Relaxed structures from a DFT study of CH3 adsorbed on bare cubic TaN(100), distorted

They can include metastable forms and reference structures, such as a clean host or a free molecule. Learned potentials proposed many of the starting structures, and made any amorphous part.

A slab (CH3N48Ta48), relaxed in r2SCAN+rVV10 with the first 32 atoms held:
100
Lattice="12.4087 0 0 0 12.4087 0 0 0 22" pbc="T T F"
N 0 0 5
N 3.102 0 5
N 6.204 0 5
N 9.306 0 5
Ta 1.551 1.551 5
Ta 4.653 1.551 5
Ta 7.755 1.551 5
Ta 10.858 1.551 5
N 0 3.102 5
N 3.102 3.102 5
N 6.204 3.102 5
N 9.306 3.102 5
Ta 1.551 4.653 5
Ta 4.653 4.653 5
Ta 7.755 4.653 5
Ta 10.858 4.653 5
N 0 6.204 5
N 3.102 6.204 5
N 6.204 6.204 5
N 9.306 6.204 5
Ta 1.551 7.755 5
Ta 4.653 7.755 5
Ta 7.755 7.755 5
Ta 10.858 7.755 5
N 0 9.306 5
N 3.102 9.306 5
N 6.204 9.306 5
N 9.306 9.306 5
Ta 1.551 10.858 5
Ta 4.653 10.858 5
Ta 7.755 10.858 5
Ta 10.858 10.858 5
N 4.595 1.363 7.099
N 10.847 1.371 7.141
N 1.599 1.738 7.103
N 7.775 1.706 7.14
Ta 9.463 3.098 7.11
N 1.595 4.468 7.099
N 7.767 4.466 7.131
N 4.66 4.842 7.059
N 10.853 4.824 7.143
Ta 9.167 6.199 7.121
N 4.651 7.545 7.098
N 10.849 7.579 7.148
N 1.608 7.925 7.114
N 7.761 7.92 7.132
Ta 9.454 9.303 7.114
N 1.601 10.659 7.104
N 7.762 10.675 7.15
N 4.596 11.039 7.106
N 10.855 11.02 7.142
Ta 9.161 12.389 7.117
Ta 3.328 3.124 7.167
Ta 6.049 3.1 7.208
Ta 12.324 3.1 7.226
Ta 0.156 6.204 7.191
Ta 2.918 6.189 7.161
Ta 3.314 9.285 7.15
Ta 6.061 9.304 7.213
Ta 12.331 9.296 7.232
Ta 0.148 12.404 7.19
Ta 2.876 12.404 7.159
Ta 6.287 12.398 7.225
Ta 6.314 6.173 7.284
Ta 7.635 1.437 9.234
Ta 4.777 1.471 9.218
Ta 1.438 1.629 9.22
Ta 10.988 1.656 9.238
Ta 10.984 4.53 9.241
Ta 1.425 4.57 9.217
Ta 7.658 4.754 9.223
Ta 7.676 7.667 9.223
Ta 1.436 7.83 9.226
Ta 4.739 7.796 9.204
Ta 10.992 7.862 9.245
Ta 10.988 10.733 9.24
Ta 1.444 10.768 9.223
Ta 4.776 10.925 9.225
Ta 7.636 10.967 9.246
N 9.324 3.091 9.347
N 3.069 6.206 9.328
N 9.304 12.403 9.348
N 3.11 3.07 9.361
Ta 4.718 4.655 9.417
N 9.315 6.198 9.36
N 3.14 9.322 9.404
N 9.32 9.301 9.359
N 3.075 12.404 9.351
N 6.268 3.082 9.53
N 12.384 6.202 9.538
N 12.381 12.397 9.538
N 6.256 9.316 9.589
N 6.155 6.243 9.671
N 0.023 3.093 9.917
N 0.027 9.302 9.923
N 6.184 12.407 9.913
C 4.59 4.521 11.611
H 4.379 3.504 11.959
H 3.778 5.161 11.981
H 5.509 4.853 12.105

A slab (CH3N48Ta48), relaxed in r2SCAN+rVV10 with the first 32 atoms held:
100
Lattice="12.4087 0 0 0 12.4087 0 0 0 22" pbc="T T F"
N 0 0 5
N 3.102 0 5
N 6.204 0 5
N 9.306 0 5
Ta 1.551 1.551 5
Ta 4.653 1.551 5
Ta 7.755 1.551 5
Ta 10.858 1.551 5
N 0 3.102 5
N 3.102 3.102 5
N 6.204 3.102 5
N 9.306 3.102 5
Ta 1.551 4.653 5
Ta 4.653 4.653 5
Ta 7.755 4.653 5
Ta 10.858 4.653 5
N 0 6.204 5
N 3.102 6.204 5
N 6.204 6.204 5
N 9.306 6.204 5
Ta 1.551 7.755 5
Ta 4.653 7.755 5
Ta 7.755 7.755 5
Ta 10.858 7.755 5
N 0 9.306 5
N 3.102 9.306 5
N 6.204 9.306 5
N 9.306 9.306 5
Ta 1.551 10.858 5
Ta 4.653 10.858 5
Ta 7.755 10.858 5
Ta 10.858 10.858 5
N 4.595 1.362 7.099
N 10.847 1.369 7.142
N 1.599 1.738 7.102
N 7.776 1.706 7.139
Ta 9.464 3.096 7.11
N 1.595 4.467 7.099
N 7.769 4.465 7.131
N 4.66 4.841 7.059
N 10.853 4.824 7.142
Ta 9.167 6.199 7.12
N 4.652 7.544 7.098
N 10.85 7.58 7.148
N 1.607 7.924 7.114
N 7.76 7.92 7.132
Ta 9.453 9.303 7.114
N 1.601 10.658 7.105
N 4.595 11.038 7.107
N 10.855 11.018 7.142
Ta 9.161 12.387 7.117
Ta 3.328 3.123 7.167
Ta 6.049 3.099 7.209
Ta 12.323 3.099 7.225
Ta 0.157 6.204 7.192
Ta 2.919 6.189 7.161
Ta 3.313 9.284 7.151
Ta 6.06 9.303 7.214
Ta 12.33 9.296 7.232
N 7.761 10.674 7.15
Ta 0.148 12.403 7.189
Ta 2.876 12.403 7.158
Ta 6.286 12.398 7.225
Ta 6.316 6.172 7.284
Ta 7.636 1.436 9.234
Ta 4.778 1.472 9.218
Ta 1.438 1.629 9.219
Ta 10.988 1.655 9.238
Ta 10.984 4.529 9.24
Ta 1.424 4.57 9.217
Ta 7.656 4.753 9.224
Ta 7.673 7.668 9.224
Ta 1.435 7.83 9.227
Ta 4.737 7.798 9.204
Ta 10.992 7.861 9.245
Ta 10.988 10.733 9.241
Ta 1.444 10.767 9.224
Ta 4.775 10.925 9.226
Ta 7.634 10.965 9.246
N 9.325 3.09 9.346
N 3.067 6.205 9.329
N 9.303 12.401 9.348
N 3.11 3.069 9.361
Ta 4.718 4.654 9.417
N 9.314 6.198 9.359
N 3.139 9.322 9.406
N 9.319 9.3 9.36
N 3.074 12.404 9.351
N 6.269 3.08 9.53
N 12.384 6.201 9.539
N 12.38 12.396 9.538
N 6.255 9.315 9.59
N 6.152 6.243 9.669
N 0.022 3.093 9.918
N 0.026 9.302 9.925
N 6.184 12.406 9.913
C 4.599 4.522 11.612
H 4.335 3.516 11.957
H 3.829 5.205 11.992
H 5.54 4.799 12.098

A slab (CH3N48Ta48), relaxed in r2SCAN+rVV10 with the first 32 atoms held:
100
Lattice="12.4087 0 0 0 12.4087 0 0 0 22" pbc="T T F"
N 0 0 5
N 3.102 0 5
N 6.204 0 5
N 9.306 0 5
Ta 1.551 1.551 5
Ta 4.653 1.551 5
Ta 7.755 1.551 5
Ta 10.858 1.551 5
N 0 3.102 5
N 3.102 3.102 5
N 6.204 3.102 5
N 9.306 3.102 5
Ta 1.551 4.653 5
Ta 4.653 4.653 5
Ta 7.755 4.653 5
Ta 10.858 4.653 5
N 0 6.204 5
N 3.102 6.204 5
N 6.204 6.204 5
N 9.306 6.204 5
Ta 1.551 7.755 5
Ta 4.653 7.755 5
Ta 7.755 7.755 5
Ta 10.858 7.755 5
N 0 9.306 5
N 3.102 9.306 5
N 6.204 9.306 5
N 9.306 9.306 5
Ta 1.551 10.858 5
Ta 4.653 10.858 5
Ta 7.755 10.858 5
Ta 10.858 10.858 5
Ta 9.16 0.002 7.114
N 4.597 1.382 7.114
N 10.852 1.387 7.132
N 7.764 1.726 7.148
N 1.552 1.762 7.099
Ta 9.446 3.108 7.12
N 1.543 4.465 7.059
N 7.76 4.482 7.142
N 4.61 4.838 7.099
N 10.845 4.841 7.132
Ta 9.149 6.209 7.11
N 4.605 7.568 7.102
N 10.836 7.601 7.139
N 1.61 7.944 7.098
N 7.766 7.937 7.141
Ta 9.452 9.328 7.117
N 1.609 10.677 7.107
N 7.757 10.696 7.143
N 4.603 11.056 7.105
Ta 0.143 0.003 7.214
Ta 2.891 0.023 7.152
Ta 6.283 0.01 7.232
Ta 3.285 3.117 7.16
Ta 6.047 3.102 7.192
Ta 0.155 6.207 7.209
Ta 2.876 6.182 7.167
Ta 6.29 6.207 7.226
Ta 3.328 9.312 7.158
Ta 6.056 9.312 7.189
Ta 12.326 9.317 7.225
N 10.852 11.04 7.15
Ta 12.296 3.134 7.284
Ta 7.621 1.445 9.245
Ta 1.467 1.508 9.204
Ta 4.77 1.477 9.227
Ta 10.94 1.639 9.224
Ta 10.958 4.553 9.224
Ta 4.78 4.736 9.217
Ta 7.63 4.777 9.24
Ta 4.766 7.677 9.219
Ta 7.625 7.651 9.238
Ta 1.426 7.835 9.218
Ta 10.977 7.87 9.234
Ta 10.978 10.75 9.246
Ta 1.429 10.79 9.226
Ta 4.761 10.948 9.224
Ta 7.625 10.982 9.241
N 3.137 3.101 9.329
N 9.288 6.216 9.347
N 9.309 9.314 9.348
N 9.293 0.006 9.359
N 9.299 3.108 9.358
Ta 1.488 4.653 9.416
N 3.094 6.238 9.362
N 3.13 9.312 9.35
N 3.065 12.393 9.406
N 6.229 3.105 9.539
N 12.344 6.226 9.53
N 6.232 9.319 9.538
N 12.358 12.4 9.591
N 0.053 3.064 9.668
N 6.178 0.004 9.925
N 6.182 6.214 9.918
N 0.02 9.309 9.914
C 1.617 4.792 11.61
H 2.449 4.179 11.98
H 1.796 5.817 11.954
H 0.71 4.432 12.107

A slab (CH3N48Ta48), relaxed in r2SCAN+rVV10 with the first 32 atoms held:
100
Lattice="12.4087 0 0 0 12.4087 0 0 0 22" pbc="T T F"
N 0 0 5
N 3.102 0 5
N 6.204 0 5
N 9.306 0 5
Ta 1.551 1.551 5
Ta 4.653 1.551 5
Ta 7.755 1.551 5
Ta 10.858 1.551 5
N 0 3.102 5
N 3.102 3.102 5
N 6.204 3.102 5
N 9.306 3.102 5
Ta 1.551 4.653 5
Ta 4.653 4.653 5
Ta 7.755 4.653 5
Ta 10.858 4.653 5
N 0 6.204 5
N 3.102 6.204 5
N 6.204 6.204 5
N 9.306 6.204 5
Ta 1.551 7.755 5
Ta 4.653 7.755 5
Ta 7.755 7.755 5
Ta 10.858 7.755 5
N 0 9.306 5
N 3.102 9.306 5
N 6.204 9.306 5
N 9.306 9.306 5
Ta 1.551 10.858 5
Ta 4.653 10.858 5
Ta 7.755 10.858 5
Ta 10.858 10.858 5
N 4.594 1.362 7.098
N 10.846 1.369 7.142
N 1.599 1.738 7.103
N 7.776 1.706 7.139
Ta 9.464 3.097 7.11
N 1.594 4.467 7.099
N 7.768 4.465 7.131
N 4.66 4.841 7.058
N 10.853 4.824 7.142
Ta 9.167 6.199 7.12
N 4.651 7.544 7.098
N 10.85 7.58 7.148
N 1.607 7.924 7.114
N 7.76 7.92 7.132
Ta 9.453 9.303 7.114
N 1.601 10.658 7.105
N 4.595 11.038 7.107
N 10.855 11.018 7.142
Ta 9.16 12.387 7.117
Ta 3.328 3.124 7.167
Ta 6.049 3.099 7.209
Ta 12.323 3.099 7.225
Ta 0.157 6.204 7.192
Ta 2.919 6.189 7.16
Ta 3.313 9.284 7.152
Ta 6.06 9.303 7.213
Ta 12.33 9.296 7.232
N 7.761 10.674 7.15
Ta 0.148 12.403 7.189
Ta 2.876 12.403 7.158
Ta 6.286 12.398 7.225
Ta 6.316 6.172 7.284
Ta 7.635 1.436 9.234
Ta 4.778 1.471 9.218
Ta 1.438 1.629 9.219
Ta 10.988 1.655 9.238
Ta 10.984 4.529 9.24
Ta 1.424 4.57 9.217
Ta 7.655 4.753 9.224
Ta 7.673 7.668 9.224
Ta 1.435 7.83 9.227
Ta 4.737 7.797 9.204
Ta 10.991 7.861 9.245
Ta 10.988 10.733 9.241
Ta 1.444 10.767 9.224
Ta 4.775 10.925 9.226
Ta 7.634 10.965 9.246
N 9.325 3.09 9.346
N 3.067 6.204 9.329
N 9.303 12.401 9.347
N 3.11 3.068 9.362
Ta 4.717 4.654 9.417
N 9.314 6.198 9.359
N 3.139 9.322 9.406
N 9.319 9.3 9.359
N 3.074 12.403 9.35
N 6.268 3.081 9.53
N 12.384 6.201 9.539
N 12.38 12.396 9.538
N 6.255 9.315 9.591
N 6.152 6.242 9.67
N 0.022 3.093 9.917
N 0.026 9.302 9.925
N 6.184 12.406 9.914
C 4.594 4.519 11.611
H 4.349 3.508 11.956
H 3.809 5.188 11.988
H 5.528 4.815 12.1

A slab (CH3N48Ta48), relaxed in rev-vdW-DF2 with the first 32 atoms held:
100
Lattice="12.4534 0 0 0 12.4534 0 0 0 22.0792" pbc="T T F"
N 0 0 5.018
N 3.113 0 5.018
N 6.226 0 5.018
N 9.339 0 5.018
Ta 1.557 1.557 5.018
Ta 4.67 1.557 5.018
Ta 7.783 1.557 5.018
Ta 10.897 1.557 5.018
N 0 3.113 5.018
N 3.113 3.113 5.018
N 6.226 3.113 5.018
N 9.339 3.113 5.018
Ta 1.557 4.67 5.018
Ta 4.67 4.67 5.018
Ta 7.783 4.67 5.018
Ta 10.897 4.67 5.018
N 0 6.226 5.018
N 3.113 6.226 5.018
N 6.226 6.226 5.018
N 9.339 6.226 5.018
Ta 1.557 7.783 5.018
Ta 4.67 7.783 5.018
Ta 7.783 7.783 5.018
Ta 10.897 7.783 5.018
N 0 9.339 5.018
N 3.113 9.339 5.018
N 6.226 9.339 5.018
N 9.339 9.339 5.018
Ta 1.557 10.897 5.018
Ta 4.67 10.897 5.018
Ta 7.783 10.897 5.018
Ta 10.897 10.897 5.018
N 1.552 4.504 7.092
N 4.657 4.855 7.145
N 4.654 11.081 7.15
Ta 2.942 0.001 7.17
Ta 9.189 0.006 7.167
N 4.638 1.391 7.159
N 10.891 1.39 7.158
N 1.57 1.74 7.151
N 7.797 1.735 7.163
Ta 3.271 3.134 7.178
Ta 6.099 3.114 7.243
Ta 9.494 3.117 7.165
N 7.795 4.499 7.161
N 10.891 4.853 7.153
Ta 2.93 6.213 7.186
Ta 9.186 6.23 7.16
N 4.652 7.606 7.153
N 10.883 7.62 7.16
N 1.586 7.964 7.15
N 7.798 7.96 7.162
Ta 3.298 9.344 7.174
Ta 6.102 9.342 7.24
Ta 9.493 9.351 7.16
N 1.581 10.716 7.159
N 7.791 10.734 7.161
N 10.886 11.075 7.164
Ta 0.125 0.001 7.253
Ta 6.33 0.011 7.26
Ta 12.348 3.138 7.277
Ta 0.144 6.22 7.262
Ta 6.338 6.23 7.257
Ta 12.345 9.346 7.255
Ta 1.479 1.496 9.263
Ta 7.697 1.494 9.272
Ta 4.756 1.56 9.268
Ta 10.969 1.597 9.264
Ta 10.971 4.603 9.26
Ta 4.761 4.67 9.256
Ta 7.696 4.742 9.27
Ta 7.69 7.725 9.268
Ta 1.473 7.781 9.258
Ta 4.75 7.785 9.261
Ta 10.984 7.846 9.263
Ta 10.982 10.842 9.27
Ta 1.475 10.913 9.27
Ta 4.749 10.903 9.262
Ta 7.692 10.97 9.27
N 9.338 -0.001 9.434
N 3.142 3.104 9.405
N 9.339 3.113 9.421
N 9.332 6.235 9.417
N 3.121 6.251 9.417
N 3.136 9.346 9.424
N 9.342 9.344 9.414
N 3.098 12.446 9.447
Ta 1.509 4.695 9.46
N 0.038 3.087 9.637
N 6.262 3.114 9.639
N 12.394 6.24 9.602
N 6.257 9.348 9.637
N 6.191 6.232 9.744
N 0.038 9.345 9.728
N 12.411 12.445 9.672
N 6.189 0.005 9.751
C 1.616 4.795 11.666
H 2.447 4.169 12.04
H 1.789 5.821 12.035
H 0.691 4.426 12.139

A slab (CH3N48Ta48), relaxed in vdW-DF2 with the first 32 atoms held:
100
Lattice="12.7711 0 0 0 12.7711 0 0 0 22.6424" pbc="T T F"
N 0 0 5.146
N 3.193 0 5.146
N 6.385 0 5.146
N 9.578 0 5.146
Ta 1.596 1.596 5.146
Ta 4.789 1.596 5.146
Ta 7.981 1.596 5.146
Ta 11.175 1.596 5.146
N 0 3.193 5.146
N 3.193 3.193 5.146
N 6.385 3.193 5.146
N 9.578 3.193 5.146
Ta 1.596 4.789 5.146
Ta 4.789 4.789 5.146
Ta 7.981 4.789 5.146
Ta 11.175 4.789 5.146
N 0 6.385 5.146
N 3.193 6.385 5.146
N 6.385 6.385 5.146
N 9.578 6.385 5.146
Ta 1.596 7.981 5.146
Ta 4.789 7.981 5.146
Ta 7.981 7.981 5.146
Ta 11.175 7.981 5.146
N 0 9.578 5.146
N 3.193 9.578 5.146
N 6.385 9.578 5.146
N 9.578 9.578 5.146
Ta 1.596 11.175 5.146
Ta 4.789 11.175 5.146
Ta 7.981 11.175 5.146
Ta 11.175 11.175 5.146
N 4.722 1.396 7.335
N 11.122 1.503 7.337
N 1.649 1.802 7.327
Ta 9.65 3.329 7.332
N 1.616 4.606 7.26
N 4.739 4.952 7.323
Ta 9.514 6.254 7.333
N 4.721 7.773 7.326
N 1.656 8.179 7.326
Ta 9.639 9.722 7.335
N 1.647 11.006 7.327
N 4.737 11.344 7.332
Ta 9.51 12.636 7.332
Ta 0.187 0.036 7.408
Ta 2.95 0.017 7.379
N 8.037 1.692 7.357
Ta 3.414 3.181 7.375
Ta 6.195 3.159 7.404
N 7.889 4.632 7.377
N 11.269 4.944 7.385
Ta 0.193 6.403 7.411
Ta 2.936 6.375 7.388
N 11.12 7.898 7.359
N 8.03 8.081 7.354
Ta 6.195 9.547 7.402
Ta 3.435 9.564 7.377
N 7.877 11.023 7.383
N 11.271 11.335 7.378
Ta 12.738 3.229 7.538
Ta 6.431 6.372 7.506
Ta 12.724 9.602 7.512
Ta 6.427 12.762 7.513
Ta 7.833 1.438 9.543
Ta 11.301 1.749 9.546
Ta 4.954 4.888 9.546
Ta 4.934 7.844 9.546
Ta 7.835 7.83 9.539
Ta 1.434 8.139 9.547
Ta 11.308 8.144 9.535
Ta 1.447 11.088 9.549
N 9.546 0.002 9.603
Ta 4.938 1.462 9.551
Ta 1.434 1.748 9.557
N 3.198 3.21 9.585
N 9.618 3.209 9.598
Ta 11.344 4.657 9.588
Ta 7.85 4.933 9.568
N 3.199 6.381 9.591
N 9.543 6.401 9.598
N 3.197 9.581 9.588
N 9.595 9.593 9.604
Ta 11.31 11.043 9.571
Ta 4.931 11.275 9.551
Ta 7.838 11.309 9.572
N 3.189 12.761 9.589
N 12.731 0.021 9.782
N 6.426 3.172 9.781
Ta 1.53 4.749 9.788
N 12.713 6.431 9.779
N 6.416 9.56 9.784
N 12.734 3.154 10.275
N 6.375 6.376 10.295
N 0.008 9.602 10.296
N 6.365 12.759 10.297
C 1.699 4.969 12.01
H 1.937 6 12.294
H 2.513 4.332 12.382
H 0.786 4.672 12.533

A slab (CH3N48Ta48), relaxed in RPBE with the first 32 atoms held:
100
Lattice="12.5552 0 0 0 12.5552 0 0 0 22.2596" pbc="T T F"
N 0 0 5.059
N 3.139 0 5.059
N 6.277 0 5.059
N 9.416 0 5.059
Ta 1.569 1.569 5.059
Ta 4.708 1.569 5.059
Ta 7.846 1.569 5.059
Ta 10.986 1.569 5.059
N 0 3.139 5.059
N 3.139 3.139 5.059
N 6.277 3.139 5.059
N 9.416 3.139 5.059
Ta 1.569 4.708 5.059
Ta 4.708 4.708 5.059
Ta 7.846 4.708 5.059
Ta 10.986 4.708 5.059
N 0 6.277 5.059
N 3.139 6.277 5.059
N 6.277 6.277 5.059
N 9.416 6.277 5.059
Ta 1.569 7.846 5.059
Ta 4.708 7.846 5.059
Ta 7.846 7.846 5.059
Ta 10.986 7.846 5.059
N 0 9.416 5.059
N 3.139 9.416 5.059
N 6.277 9.416 5.059
N 9.416 9.416 5.059
Ta 1.569 10.986 5.059
Ta 4.708 10.986 5.059
Ta 7.846 10.986 5.059
Ta 10.986 10.986 5.059
N 1.564 4.531 7.144
Ta 2.945 0.012 7.242
Ta 9.271 0.005 7.211
N 4.656 1.405 7.204
N 10.979 1.402 7.216
N 7.861 1.747 7.229
N 1.575 1.767 7.191
Ta 9.557 3.142 7.215
Ta 3.31 3.156 7.25
N 7.858 4.535 7.225
N 4.672 4.889 7.188
N 10.974 4.894 7.21
Ta 9.264 6.282 7.205
N 4.669 7.666 7.191
N 10.965 7.689 7.22
N 1.621 8.031 7.188
N 7.862 8.027 7.224
Ta 3.352 9.42 7.248
Ta 9.56 9.433 7.211
N 1.621 10.803 7.198
N 7.854 10.824 7.224
N 4.666 11.175 7.194
N 10.972 11.166 7.231
Ta 6.354 0.011 7.295
Ta 6.137 3.137 7.275
Ta 12.455 3.171 7.344
Ta 0.148 6.275 7.3
Ta 2.93 6.257 7.26
Ta 6.364 6.28 7.288
Ta 6.142 9.421 7.274
Ta 12.471 9.427 7.287
Ta 0.129 12.553 7.292
Ta 1.485 1.517 9.316
Ta 4.816 1.5 9.335
Ta 7.715 1.468 9.347
Ta 11.068 1.639 9.326
Ta 11.079 4.612 9.321
Ta 4.827 4.785 9.322
Ta 7.718 4.826 9.342
Ta 7.716 7.745 9.34
Ta 4.813 7.773 9.325
Ta 1.456 7.911 9.321
Ta 11.106 7.953 9.331
Ta 1.461 10.938 9.334
Ta 11.106 10.889 9.345
Ta 4.808 11.072 9.332
Ta 7.717 11.108 9.342
N 9.399 0.005 9.494
N 3.177 3.135 9.458
N 9.421 3.142 9.488
N 3.131 6.309 9.501
N 9.39 6.286 9.477
N 3.17 9.422 9.484
N 9.431 9.422 9.476
N 3.1 12.541 9.547
Ta 1.503 4.707 9.553
N 6.295 3.14 9.665
N 12.494 6.299 9.659
N 6.299 9.428 9.659
N 12.512 12.544 9.731
N 0.039 3.098 9.767
N 6.25 0.006 10.018
N 6.254 6.287 10.013
N 0.028 9.42 9.982
C 1.599 4.806 11.786
H 2.302 4.05 12.175
H 1.942 5.787 12.155
H 0.622 4.605 12.257
